Relaxed point defects in InP (F-43m)

Each is one defect in a periodic cell, named by the atoms that it adds and removes. Nearby atoms may have rearranged, and its site needn't be the most stable one. Unless it was free, the lattice is the bulk crystal's, which may come from another functional.

One interstitial Co atom (CoIn32P32, net moment 1.5 μB), relaxed in r2SCAN+rVV10 with the lattice free:
65
Lattice="0.0173 -0.0176 -11.8027 11.7996 -0.0171 -0.0173 11.834 -11.8354 -11.8376" pbc="T T T"
In 17.77 -11.858 -23.626
P 13.326 -10.37 -22.15
P 19.224 -10.374 -22.148
In 20.706 -11.855 -20.695
In 11.851 -8.894 -20.677
In 17.748 -8.898 -20.674
P 10.366 -10.353 -19.2
P 16.28 -10.397 -19.213
P 7.423 -7.409 -19.182
P 13.331 -7.441 -19.196
In 8.896 -8.884 -17.708
In 14.802 -8.938 -17.736
In 11.85 -5.969 -17.735
In 5.947 -5.932 -17.709
P 19.213 -10.366 -16.258
P 16.263 -7.439 -16.262
P 13.329 -4.501 -16.264
P 13.283 -10.381 -16.209
P 10.362 -7.401 -16.24
In 14.924 -11.84 -14.783
In 20.67 -11.833 -14.769
In 11.827 -8.857 -14.751
In 17.748 -8.886 -14.781
In 14.8 -5.967 -14.782
In 8.881 -5.935 -14.764
In 11.836 -3.114 -14.765
In 5.963 -2.986 -14.765
P 10.342 -10.33 -13.281
P 16.284 -10.342 -13.278
P 7.403 -7.39 -13.282
P 13.314 -7.401 -13.287
P 4.467 -4.453 -13.309
P 10.337 -4.473 -13.259
P 7.397 -1.501 -13.269
In 11.821 -11.808 -11.817
In 8.871 -8.856 -11.8
In 14.781 -8.878 -11.816
In 5.93 -5.916 -11.805
In 11.837 -5.94 -11.805
In 2.998 -2.983 -11.84
In 8.873 -2.967 -11.799
P 13.319 -4.455 -10.36
P 10.353 -7.393 -10.327
P 16.257 -7.405 -10.344
P 7.401 -4.444 -10.327
P 4.452 -1.505 -10.342
P 10.348 -1.496 -10.33
In 8.877 -5.918 -8.854
In 14.785 -5.93 -8.865
In 11.834 -2.991 -8.895
In 2.987 -0.02 -8.877
In 5.927 -2.971 -8.848
P 4.449 -4.435 -7.368
P 10.375 -4.449 -7.393
P 1.524 -1.511 -7.415
P 7.42 -1.5 -7.376
In 0.042 -0.028 -6.011
In 2.972 -2.958 -5.894
In 8.918 -2.97 -5.916
In 5.947 -0.019 -5.915
P 7.419 -4.431 -4.442
P 4.479 -1.497 -4.444
P 10.361 -1.454 -4.387
Co 0.451 -0.439 -3.365
P 1.457 -1.446 -1.486
